Relaxed surfaces of Tl2Ni2O7 (Fd-3m)

Miller indices refer to the conventional cell with roughly a = 9.8 Å. A slab's termination, or an adsorbate's site, needn't be the most stable one. Unless it was free, the lattice is the bulk crystal's, which may come from another functional.

A (111) slab (16 Ni, 56 O and 16 Tl atoms), relaxed in r2SCAN+U with the first 38 atoms held:
88
Lattice="6.9222 0 0 0 11.9896 0 0 0 25.7039" pbc="T T F"
Ni 0 0 11.013
Ni 3.461 0 11.013
Ni 1.731 2.997 11.013
Tl 5.192 2.997 11.013
Ni 0 5.995 11.013
Ni 3.461 5.995 11.013
Tl 1.731 8.992 11.013
Ni 5.192 8.992 11.013
O 0.344 1.8 11.439
O 3.118 1.8 11.439
O 5.192 5.392 11.439
O 3.805 7.795 11.439
O 6.579 7.795 11.439
O 1.731 11.387 11.439
O 1.731 3.394 12.852
O 0.344 5.796 12.852
O 3.118 5.796 12.852
O 5.192 9.389 12.852
O 3.805 11.791 12.852
O 6.579 11.791 12.852
O 5.192 2.997 13.132
O 1.731 8.992 13.132
Tl 0 1.998 13.839
Tl 3.461 1.998 13.839
Ni 1.731 4.996 13.839
Tl 5.192 4.996 13.839
Tl 0 7.993 13.839
Tl 3.461 7.993 13.839
Tl 1.731 10.99 13.839
Ni 5.192 10.99 13.839
O 1.731 0.999 14.545
O 5.192 6.994 14.545
O 5.192 0.602 14.826
O 0.344 4.195 14.826
O 3.118 4.195 14.826
O 1.731 6.597 14.826
O 3.805 10.19 14.826
O 6.579 10.19 14.826
O 1.731 5.038 7.08
O 0.361 1.827 7.249
O 3.1 1.827 7.249
O 5.192 10.95 7.214
O 5.192 5.302 7.388
Tl 0.024 3.974 7.96
Tl 3.437 3.974 7.96
Tl 5.192 1.005 8.085
Ni 1.731 1.192 8.307
Tl 1.731 6.833 8.251
O 1.731 9.004 8.42
Tl 3.596 10.077 8.357
Tl 6.787 10.077 8.357
Ni 5.192 6.689 8.545
O 5.192 2.993 8.89
O 3.59 6.228 9.13
O 6.793 6.228 9.13
O 5.192 8.473 9.148
O 0.385 0.198 9.159
O 3.077 0.198 9.159
O 1.731 2.742 9.186
O 5.192 0.574 10.552
O 0.343 4.2 10.605
O 3.118 4.2 10.605
O 3.793 10.179 10.615
O 6.59 10.179 10.615
O 1.731 6.641 10.695
O 5.192 4.613 16.117
O 0.33 8.217 16.205
O 3.131 8.217 16.205
O 3.798 2.163 16.332
O 6.585 2.163 16.332
O 1.731 10.654 16.374
Ni 5.192 0.899 16.604
Ni 3.5 4.037 16.634
Ni 6.883 4.037 16.634
Ni 3.503 10.015 16.617
Ni 6.88 10.015 16.617
Ni 1.731 7.06 16.662
Tl 1.731 1.078 16.839
Tl 5.192 6.991 16.86
O 0.271 5.835 17.138
O 3.19 5.835 17.138
O 5.192 9.39 17.086
O 3.841 11.76 17.105
O 6.543 11.76 17.105
O 1.731 3.437 17.155
O 1.731 7.875 18.211
O 4.554 3.773 18.381
O 5.83 3.773 18.381

A (111) slab (16 Ni, 56 O and 16 Tl atoms), relaxed in r2SCAN+U with the first 38 atoms held:
88
Lattice="6.9222 0 0 0 11.9896 0 0 0 25.7039" pbc="T T F"
Ni 0 0 11.013
Ni 3.461 0 11.013
Ni 1.731 2.997 11.013
Tl 5.192 2.997 11.013
Ni 0 5.995 11.013
Ni 3.461 5.995 11.013
Tl 1.731 8.992 11.013
Ni 5.192 8.992 11.013
O 0.344 1.8 11.439
O 3.118 1.8 11.439
O 5.192 5.392 11.439
O 3.805 7.795 11.439
O 6.579 7.795 11.439
O 1.731 11.387 11.439
O 1.731 3.394 12.852
O 0.344 5.796 12.852
O 3.118 5.796 12.852
O 5.192 9.389 12.852
O 3.805 11.791 12.852
O 6.579 11.791 12.852
O 5.192 2.997 13.132
O 1.731 8.992 13.132
Tl 0 1.998 13.839
Tl 3.461 1.998 13.839
Ni 1.731 4.996 13.839
Tl 5.192 4.996 13.839
Tl 0 7.993 13.839
Tl 3.461 7.993 13.839
Tl 1.731 10.99 13.839
Ni 5.192 10.99 13.839
O 1.731 0.999 14.545
O 5.192 6.994 14.545
O 5.192 0.602 14.826
O 0.344 4.195 14.826
O 3.118 4.195 14.826
O 1.731 6.597 14.826
O 3.805 10.19 14.826
O 6.579 10.19 14.826
O 1.731 5.039 7.086
O 0.356 1.823 7.244
O 3.105 1.823 7.244
O 5.192 10.944 7.211
O 5.192 5.308 7.381
Tl 0.028 3.967 7.966
Tl 3.433 3.967 7.966
Tl 5.192 1.005 8.078
Ni 1.731 1.182 8.299
Tl 1.731 6.828 8.259
O 1.731 8.999 8.423
Tl 3.594 10.08 8.358
Tl 6.789 10.08 8.358
Ni 5.192 6.698 8.523
O 5.192 2.996 8.889
O 3.601 6.226 9.135
O 6.782 6.226 9.135
O 5.192 8.478 9.143
O 0.383 0.193 9.156
O 3.078 0.193 9.156
O 1.731 2.738 9.189
O 5.192 0.574 10.551
O 0.342 4.2 10.605
O 3.119 4.2 10.605
O 3.793 10.178 10.615
O 6.59 10.178 10.615
O 1.731 6.639 10.689
O 5.192 4.612 16.122
O 3.799 2.16 16.325
O 6.584 2.16 16.325
O 0.321 8.21 16.262
O 3.14 8.21 16.262
O 1.731 10.657 16.389
Ni 5.192 0.907 16.606
Ni 3.499 4.026 16.63
Ni 6.884 4.026 16.63
Ni 3.512 10.03 16.616
Ni 6.871 10.03 16.616
Ni 1.731 7.019 16.676
Tl 1.731 1.07 16.838
Tl 5.192 7.003 16.855
O 1.731 3.423 17.15
O 0.27 5.813 17.126
O 3.191 5.813 17.126
O 5.192 9.413 17.09
O 3.842 11.767 17.106
O 6.541 11.767 17.106
O 1.731 7.636 18.296
O 4.554 3.744 18.381
O 5.829 3.744 18.381

A (211) slab (24 Ni, 84 O and 24 Tl atoms), relaxed in r2SCAN+U:
132
Lattice="6.9222 0 0 0 16.9559 0 0 0 26.3896" pbc="T T F"
Tl 3.996 8.861 6.95
O 0.671 14.626 6.967
O 3.199 14.341 7.131
O 1.763 12.025 7.323
O 2.894 11.386 7.499
O 1.705 3.688 7.935
O 1.875 7.684 7.895
Ni 0.478 16.095 7.905
O 5.704 16.09 7.94
O 5.169 3.915 7.985
Tl 5.06 13.826 7.972
Ni 1.794 13.714 8.113
Tl 1.745 5.72 8.182
Ni 5.152 5.617 8.65
O 5.136 7.35 8.69
O 5.097 11.643 8.689
O 0.477 0.706 8.88
O 3.106 0.6 9.001
Tl 3.429 2.797 9.028
O 0.18 13.114 9.003
Tl 0.04 2.928 9.167
Ni 3.371 11.296 9.339
O 1.434 15.433 9.263
O 6.664 5.291 9.438
O 3.72 9.451 9.354
O 6.466 9.515 9.389
Ni 6.737 11.298 9.369
O 2.959 13.096 9.357
O 3.691 5.208 9.484
O 1.614 10.837 9.84
Tl 1.622 8.512 9.931
O 5.087 14.795 10.127
Tl 5.004 16.941 10.116
Ni 1.71 0.194 10.173
O 5.222 2.127 10.169
Ni 5.129 8.475 10.188
O 1.722 1.957 10.607
O 1.707 6.119 10.632
O 3.765 7.487 11.003
O 6.551 7.519 10.967
O 3.737 11.643 11.136
O 6.483 11.761 11.068
Tl 6.898 14.27 11.081
Ni 0 5.693 11.234
Ni 3.418 5.67 11.261
O 0.262 16.601 11.319
O 0.326 3.864 11.424
Tl 3.53 14.067 11.354
O 2.987 16.48 11.392
O 3.085 3.832 11.451
O 5.167 5.222 11.811
O 5.145 9.451 11.8
O 1.688 9.121 12.096
O 1.623 13.458 12.137
Tl 5.075 2.781 12.197
Ni 1.691 2.867 12.208
Tl 1.682 11.273 12.205
Ni 5.135 11.262 12.243
O 5.091 0.408 12.58
O 5.174 13.107 12.618
O 3.035 1.82 13.036
O 0.261 1.86 12.955
O 0.313 6.142 12.968
O 3.104 6.108 13.011
Ni 6.825 0.018 13.174
Tl 3.42 8.465 13.181
Tl 6.881 8.491 13.209
Ni 3.364 16.937 13.216
O 3.774 10.814 13.422
O 6.565 10.848 13.378
O 3.722 15.096 13.434
O 6.496 15.136 13.353
O 1.713 3.848 13.772
O 1.63 16.547 13.81
Ni 1.673 5.694 14.146
Tl 5.143 5.683 14.185
Ni 5.152 14.089 14.182
Tl 1.614 14.175 14.193
O 5.084 3.498 14.252
O 5.149 7.835 14.294
O 1.684 7.505 14.59
O 1.706 11.734 14.579
O 6.546 13.124 14.938
O 6.448 0.476 14.998
Tl 0.069 2.889 15.035
O 3.787 13.092 14.965
O 3.723 0.355 15.071
Ni 6.879 11.286 15.129
Ni 3.461 11.263 15.156
Tl 3.437 2.686 15.309
O 3.022 5.195 15.322
O 0.276 5.313 15.253
O 3.09 9.437 15.422
O 0.304 9.469 15.387
O 5.168 10.836 15.758
O 5.183 14.999 15.783
Ni 1.668 8.481 16.202
O 1.761 14.829 16.221
Ni 5.171 16.762 16.217
Tl 1.543 0.015 16.273
O 1.626 2.161 16.262
O 5.075 6.119 16.55
Tl 5.084 8.444 16.459
O 0.23 11.747 16.906
O 6.42 3.86 17.032
Ni 3.276 5.657 17.02
O 3.005 7.441 17
O 0.259 7.505 17.036
O 3.203 11.665 16.952
O 4.895 1.523 17.127
Ni 6.832 5.66 17.051
Tl 3.501 14.028 17.223
O 3.641 3.842 17.387
Tl 6.89 14.159 17.361
O 6.567 16.356 17.389
O 3.938 16.25 17.509
O 1.636 5.313 17.7
O 1.675 9.606 17.7
Ni 1.691 11.339 17.74
Tl 5.206 11.236 18.207
Ni 5.255 3.242 18.277
O 2.243 0.865 18.45
Tl 1.598 3.13 18.418
O 1.708 13.041 18.405
Ni 3.939 0.861 18.485
O 5.336 9.271 18.494
O 5.166 13.268 18.455
O 6.355 5.569 18.891
O 5.224 4.931 19.067
O 6.66 2.615 19.259
O 4.132 2.33 19.423
Tl 0.535 8.095 19.44

A (111) slab (8 Ni, 28 O and 8 Tl atoms), relaxed in r2SCAN+U with the first 18 atoms held:
44
Lattice="6.9222 0 0 -3.4611 5.9948 0 0 0 24.2909" pbc="T T F"
Tl 1.731 0.999 10.452
Ni 5.192 0.999 10.452
Tl 0 3.997 10.452
Tl 3.461 3.997 10.452
O 1.731 2.997 11.158
O 3.805 0.198 11.439
O 6.579 0.198 11.439
O 5.192 2.601 11.439
O 1.731 0.602 12.852
O -0.344 4.195 12.852
O 3.805 4.195 12.852
Ni 0 0 13.278
Ni 3.461 0 13.278
Ni -1.731 2.997 13.278
Tl 1.731 2.997 13.278
O -0.344 1.8 13.704
O 3.805 1.8 13.704
O 1.731 5.392 13.704
O 3.848 0.223 7.198
O 6.535 0.223 7.198
O 5.192 2.551 7.198
Tl -1.731 4.996 7.431
Ni -0.059 1.964 7.677
Ni 3.52 1.964 7.677
Ni 1.731 5.064 7.677
O 1.731 1.365 7.832
O 0.317 3.814 7.832
O 3.144 3.814 7.832
O -0.313 1.818 9.481
O 3.774 1.818 9.481
O 1.731 5.357 9.481
O -1.731 4.996 9.653
O -1.731 3.371 15.069
O -3.137 5.808 15.069
O -0.324 5.808 15.069
O 1.731 2.997 15.42
Ni -1.731 4.996 15.988
Tl -0.027 1.983 16.217
Tl 3.488 1.983 16.217
Tl 1.731 5.027 16.217
O 1.731 0.609 16.979
O -0.338 4.191 16.979
O 3.799 4.191 16.979
O 5.192 0.999 17.061

A (100) slab (12 Ni, 42 O and 12 Tl atoms), relaxed in r2SCAN+U with the first 28 atoms held:
66
Lattice="6.9222 0 0 0 6.9222 0 0 0 28.5984" pbc="T T F"
O 1.731 0 11.609
O 5.192 0 12.095
O 0.344 2.074 12.095
O 3.118 2.074 12.095
O 0.344 4.848 12.095
O 3.118 4.848 12.095
O 5.192 3.461 12.581
Tl 0 0 13.318
Tl 3.461 0 13.318
Ni 0 3.461 13.318
Ni 3.461 3.461 13.318
O 1.731 3.461 14.056
O 1.731 0 14.542
O 3.805 2.074 14.542
O 6.579 2.074 14.542
O 3.805 4.848 14.542
O 6.579 4.848 14.542
O 5.192 0 15.028
Tl 1.731 1.731 15.766
Ni 5.192 1.731 15.766
Tl 1.731 5.192 15.766
Ni 5.192 5.192 15.766
O 5.192 3.461 16.504
O 3.805 1.387 16.989
O 6.579 1.387 16.989
O 1.731 3.461 16.989
O 3.805 5.535 16.989
O 6.579 5.535 16.989
O 4.557 1.059 7.028
O 5.826 1.059 7.028
O 1.731 3.461 7.014
O 4.557 5.864 7.028
O 5.826 5.864 7.028
O 1.731 0 7.841
Tl 0.203 3.461 8.377
Tl 3.258 3.461 8.377
Ni 0.021 0 8.593
Ni 3.44 0 8.593
O 5.192 3.461 9.228
O 5.192 0 9.338
O 0.352 1.465 9.649
O 3.109 1.465 9.649
O 0.352 5.457 9.649
O 3.109 5.457 9.649
O 1.731 3.461 10.198
Tl 5.192 1.788 10.849
Tl 5.192 5.134 10.849
Ni 1.731 1.755 10.897
Ni 1.731 5.168 10.897
O 1.731 0 17.483
Ni 3.515 0 18.178
Ni 6.868 0 18.178
Tl 3.54 3.461 18.271
Tl 6.843 3.461 18.271
O 5.192 0 18.923
O 0.219 1.376 19.419
O 3.242 1.376 19.419
O 0.219 5.547 19.419
O 3.242 5.547 19.419
O 5.192 3.461 19.641
O 1.731 3.461 19.928
Ni 1.731 1.565 20.308
Ni 1.731 5.357 20.308
O 1.731 0 21.076
Tl 5.192 1.589 21.094
Tl 5.192 5.333 21.094

A (331) slab (20 Ni, 70 O and 20 Tl atoms), relaxed in r2SCAN+U with the first 42 atoms held:
110
Lattice="6.9222 0 0 3.4611 15.0866 0 0 0 25.6293" pbc="T T F"
O 5.192 11.835 10.907
Ni 1.731 3.573 11.077
Tl 5.192 3.573 11.077
Ni 3.461 11.116 11.077
Ni 6.922 11.116 11.077
O 8.653 10.398 11.246
O 3.118 2.461 11.692
O 7.266 2.461 11.692
O 5.192 8.016 11.807
O 1.731 7.543 11.919
O 3.118 12.626 12.146
O 7.266 12.626 12.146
Tl 3.461 6.352 12.2
Tl 6.922 6.352 12.2
Tl 5.192 13.896 12.2
Ni 8.653 13.896 12.2
O 3.805 0.079 12.253
O 6.579 0.079 12.253
O 5.192 5.161 12.48
O 1.731 4.688 12.592
O 3.805 10.244 12.707
O 6.579 10.244 12.707
O 5.192 2.306 13.153
Ni 3.461 1.588 13.322
Ni 6.922 1.588 13.322
Ni 5.192 9.131 13.322
Tl 8.653 9.131 13.322
O 1.731 0.87 13.492
O 3.805 8.019 13.938
O 6.579 8.019 13.938
O 8.653 13.574 14.053
O 5.192 13.102 14.165
O 3.118 3.097 14.392
O 7.266 3.097 14.392
Ni 1.731 4.367 14.445
Tl 5.192 4.367 14.445
Tl 3.461 11.91 14.445
Tl 6.922 11.91 14.445
O 3.118 5.637 14.499
O 7.266 5.637 14.499
O 8.653 10.719 14.726
O 5.192 10.247 14.838
O 5.182 11.342 7.226
O 8.668 11.99 7.356
O 7.279 1.906 7.536
O 3.174 1.881 7.569
Tl 5.216 3.077 7.618
O 4.459 6.945 7.628
O 3.154 4.319 7.726
O 8.617 9.089 7.7
Tl 7.04 10.525 7.744
O 7.362 4.297 7.802
Tl 3.337 10.477 7.772
Ni 1.794 3.059 7.87
O 4.771 8.146 8.062
O 7.241 14.073 8.191
O 10.079 14.079 8.189
Tl 5.191 13.081 8.704
O 1.759 6.331 8.766
Ni 3.501 5.669 8.917
Ni 8.66 13.06 8.899
O 5.25 4.933 9.025
Ni 7.035 5.577 8.972
O 3.146 11.996 9.51
O 7.247 12.002 9.513
Tl 3.513 0.715 9.606
Tl 6.905 0.727 9.58
O 5.21 2.033 9.617
O 1.731 2.493 9.573
Tl 8.608 8.389 9.819
O 6.598 7.11 9.923
O 6.524 9.611 9.913
Ni 5.148 8.3 9.987
O 3.792 9.601 9.963
O 3.779 7.073 10.065
O 5.199 14.743 10.21
O 8.661 14.235 10.355
O 3.127 4.659 10.455
O 7.264 4.686 10.509
O 3.803 0.728 14.933
O 6.59 0.669 14.9
O 8.633 7.887 15.428
Ni 3.447 7.206 15.54
Ni 8.64 14.746 15.546
Ni 6.908 7.139 15.578
Tl 5.236 14.792 15.597
O 5.172 6.482 15.661
O 7.199 13.648 16.19
O 3.196 13.66 16.199
O 1.669 3.962 16.302
O 5.333 3.654 16.532
Tl 6.899 2.192 16.569
O 3.817 8.646 16.631
Ni 5.208 9.793 16.575
Tl 3.51 2.367 16.725
O 6.528 8.565 16.693
Tl 8.643 9.806 16.836
O 3.788 10.997 16.817
O 6.633 10.967 16.839
O 5.169 0.798 17.06
O 1.74 1.179 17.207
O 7.263 6.168 17.221
O 3.067 6.587 17.251
Ni 1.921 5.256 17.484
Ni 3.502 12.58 17.613
Ni 6.915 12.57 17.625
Tl 5.082 5.547 17.717
O 8.669 12.069 17.95
O 5.207 12.978 17.985
O 3.246 4.326 18.253
